Relaxed point defects in WRh (Pmma)

Each is one defect in a periodic cell, named by the atoms that it adds and removes. Nearby atoms may have rearranged, and its site needn't be the most stable one. Unless it was free, the lattice is the bulk crystal's, which may come from another functional.

Cu in place of one W atom (CuRh24W23), relaxed in r2SCAN:
48
Lattice="0 8.2302 -4.8134 0 8.2302 4.8134 8.8568 0 4.8134" pbc="T T T"
Cu 1.107 8.23 -3.964
Rh 1.107 4.11 -1.564
Rh 1.107 6.865 -1.569
Rh 1.107 9.596 -1.569
Rh 1.107 12.35 -1.564
W 3.315 5.49 -0.824
W 3.341 8.23 -0.833
W 3.315 10.971 -0.824
W 1.107 5.493 0.821
W 5.568 5.491 0.828
W 1.107 8.23 0.847
W 5.462 8.23 0.818
W 1.107 10.967 0.821
W 5.568 10.969 0.828
W 1.107 2.767 0.862
W 1.107 13.693 0.862
Rh 3.296 1.347 1.54
Rh 7.775 6.883 1.54
Rh 7.775 9.577 1.54
Rh 3.296 15.113 1.54
Rh 3.316 4.122 1.564
Rh 3.312 6.861 1.582
Rh 3.312 9.599 1.582
Rh 3.316 12.338 1.564
Rh 5.53 1.368 3.225
Rh 5.535 4.115 3.243
Rh 5.541 6.863 3.225
Rh 5.541 9.598 3.225
Rh 5.535 12.345 3.243
Rh 5.53 15.093 3.225
Rh 1.107 6.874 3.266
Rh 1.107 9.586 3.266
W 7.747 2.761 3.968
W 3.324 5.469 3.968
W 7.756 5.49 3.989
W 3.352 8.23 4.034
W 7.73 8.23 3.981
W 3.324 10.991 3.968
W 7.756 10.971 3.989
W 7.747 13.7 3.968
W 5.503 5.491 5.641
W 5.609 8.23 5.631
W 5.503 10.969 5.641
Rh 7.755 4.122 6.377
Rh 7.759 6.861 6.396
Rh 7.759 9.599 6.396
Rh 7.755 12.338 6.377
W 7.719 8.23 8.848

Cu in place of one Rh atom (CuRh23W24), relaxed in r2SCAN:
48
Lattice="0 8.2302 -4.8134 0 8.2302 4.8134 8.8568 0 4.8134" pbc="T T T"
W 1.107 8.229 -3.995
Rh 1.107 4.125 -1.576
Rh 1.107 6.887 -1.567
Cu 1.107 9.602 -1.594
Rh 1.107 12.316 -1.567
W 3.321 5.489 -0.829
W 3.34 8.219 -0.835
W 3.34 10.985 -0.835
W 1.107 2.745 0.819
W 1.107 5.485 0.827
W 5.535 5.487 0.833
W 1.107 8.23 0.814
W 5.538 8.233 0.835
W 1.107 10.974 0.814
W 5.538 10.971 0.835
W 1.107 13.719 0.827
Rh 3.288 1.372 1.606
Rh 3.317 4.114 1.568
Rh 3.322 6.862 1.566
Rh 7.754 6.86 1.568
Rh 3.325 9.602 1.569
Rh 7.783 9.602 1.606
Rh 3.322 12.342 1.566
Rh 3.317 15.09 1.568
Rh 5.548 1.372 3.247
Rh 1.107 6.848 3.237
Rh 1.107 9.602 3.237
Rh 5.523 9.602 3.247
Rh 5.536 4.113 3.25
Rh 5.535 6.86 3.25
Rh 5.535 12.344 3.25
Rh 5.536 15.09 3.25
W 7.754 2.746 3.985
W 3.321 5.485 3.985
W 7.75 5.489 3.985
W 3.317 8.228 3.985
W 7.731 8.219 3.978
W 3.317 10.976 3.985
W 7.731 10.985 3.978
W 7.75 13.715 3.985
W 5.535 5.487 5.646
W 5.533 8.233 5.649
W 5.533 10.971 5.649
Rh 7.754 4.114 6.382
Rh 7.749 6.862 6.379
Rh 7.746 9.602 6.383
Rh 7.749 12.342 6.379
W 7.754 8.228 8.798
